Relaxed structures: LuAlB2O6

Biaxial strain was applied to LuAlB2O6 in the (0001) plane. Positive strain is tensile. Indices refer to the conventional cell of the ordered crystal (R-3). The atoms and the rest of the lattice relaxed, so that the only stress is the imposed one.

LuAlB2O6 (R-3), relaxed in HSE06 (VASP):
{"group": "R-3", "cell": {"a": 4.677, "c": 15.114}, "sites": [["Al", "3b", 0, 0, 0.5], ["B", "6c", 0, 0, 0.2384], ["Lu", "3a", 0, 0, 0], ["O", "18f", 0.0229, 0.6297, 0.9082]]}

LuAlB2O6 (R-3), +0.8% biaxial strain in the (0001) plane, relaxed in HSE06 (VASP):
{"group": "R-3", "cell": {"a": 4.714, "c": 15.007}, "sites": [["Al", "3b", 0, 0, 0.5], ["B", "6c", 0, 0, 0.2388], ["Lu", "3a", 0, 0, 0], ["O", "18f", 0.0241, 0.3954, 0.9084]]}

LuAlB2O6 (R-3), +0.8% biaxial strain in the (0001) plane, relaxed in PBEsol (VASP):
{"group": "R-3", "cell": {"a": 4.719, "c": 14.882}, "sites": [["Al", "3b", 0, 0, 0.5], ["B", "6c", 0, 0, 0.2392], ["Lu", "3a", 0, 0, 0], ["O", "18f", 0.0235, 0.6309, 0.9088]]}

LuAlB2O6 (R-3), +0.8% biaxial strain in the (0001) plane, relaxed in r2SCAN (VASP):
{"group": "R-3", "cell": {"a": 4.715, "c": 14.937}, "sites": [["Al", "3b", 0, 0, 0.5], ["B", "6c", 0, 0, 0.2391], ["Lu", "3a", 0, 0, 0], ["O", "18f", 0.0235, 0.3944, 0.9085]]}

LuAlB2O6 (R-3), +1.6% biaxial strain in the (0001) plane, relaxed in HSE06 (VASP):
{"group": "R-3", "cell": {"a": 4.751, "c": 14.903}, "sites": [["Al", "3b", 0, 0, 0.5], ["B", "6c", 0, 0, 0.2391], ["Lu", "3a", 0, 0, 0], ["O", "18f", 0.0254, 0.3975, 0.9085]]}

LuAlB2O6 (R-3), +1.6% biaxial strain in the (0001) plane, relaxed in PBEsol (VASP):
{"group": "R-3", "cell": {"a": 4.756, "c": 14.773}, "sites": [["Al", "3b", 0, 0, 0.5], ["B", "6c", 0, 0, 0.2396], ["Lu", "3a", 0, 0, 0], ["O", "18f", 0.0248, 0.3948, 0.909]]}

LuAlB2O6 (R-3), +1.6% biaxial strain in the (0001) plane, relaxed in r2SCAN (VASP):
{"group": "R-3", "cell": {"a": 4.753, "c": 14.83}, "sites": [["Al", "3b", 0, 0, 0.5], ["B", "6c", 0, 0, 0.2394], ["Lu", "3a", 0, 0, 0], ["O", "18f", 0.0247, 0.6282, 0.9087]]}

LuAlB2O6 (R-3), +2.4% biaxial strain in the (0001) plane, relaxed in HSE06 (VASP):
{"group": "R-3", "cell": {"a": 4.789, "c": 14.804}, "sites": [["Al", "3b", 0, 0, 0.5], ["B", "6c", 0, 0, 0.2394], ["Lu", "3a", 0, 0, 0], ["O", "18f", 0.0267, 0.3995, 0.9087]]}

LuAlB2O6 (R-3), +2.4% biaxial strain in the (0001) plane, relaxed in PBEsol (VASP):
{"group": "R-3", "cell": {"a": 4.794, "c": 14.667}, "sites": [["Al", "3b", 0, 0, 0.5], ["B", "6c", 0, 0, 0.2399], ["Lu", "3a", 0, 0, 0], ["O", "18f", 0.0262, 0.3968, 0.9091]]}

LuAlB2O6 (R-3), +2.4% biaxial strain in the (0001) plane, relaxed in r2SCAN (VASP):
{"group": "R-3", "cell": {"a": 4.79, "c": 14.728}, "sites": [["Al", "3b", 0, 0, 0.5], ["B", "6c", 0, 0, 0.2397], ["Lu", "3a", 0, 0, 0], ["O", "18f", 0.026, 0.3985, 0.9089]]}

LuAlB2O6 (R-3), +2.4% biaxial strain in the (0001) plane, other dimensions held, relaxed in HSE06 (VASP):
{"group": "R-3", "cell": {"a": 4.789, "c": 15.115}, "sites": [["Al", "3b", 0, 0, 0.5], ["B", "6c", 0, 0, 0.2389], ["Lu", "3a", 0, 0, 0], ["O", "18f", 0.0267, 0.3985, 0.9083]]}

LuAlB2O6 (R-3), +2.4% biaxial strain in the (0001) plane, other dimensions held, relaxed in PBEsol (VASP):
{"group": "R-3", "cell": {"a": 4.794, "c": 14.995}, "sites": [["Al", "3b", 0, 0, 0.5], ["B", "6c", 0, 0, 0.2394], ["Lu", "3a", 0, 0, 0], ["O", "18f", 0.0261, 0.3957, 0.9088]]}

LuAlB2O6 (R-3), +2.4% biaxial strain in the (0001) plane, other dimensions held, relaxed in r2SCAN (VASP):
{"group": "R-3", "cell": {"a": 4.79, "c": 15.046}, "sites": [["Al", "3b", 0, 0, 0.5], ["B", "6c", 0, 0, 0.2392], ["Lu", "3a", 0, 0, 0], ["O", "18f", 0.026, 0.3974, 0.9085]]}
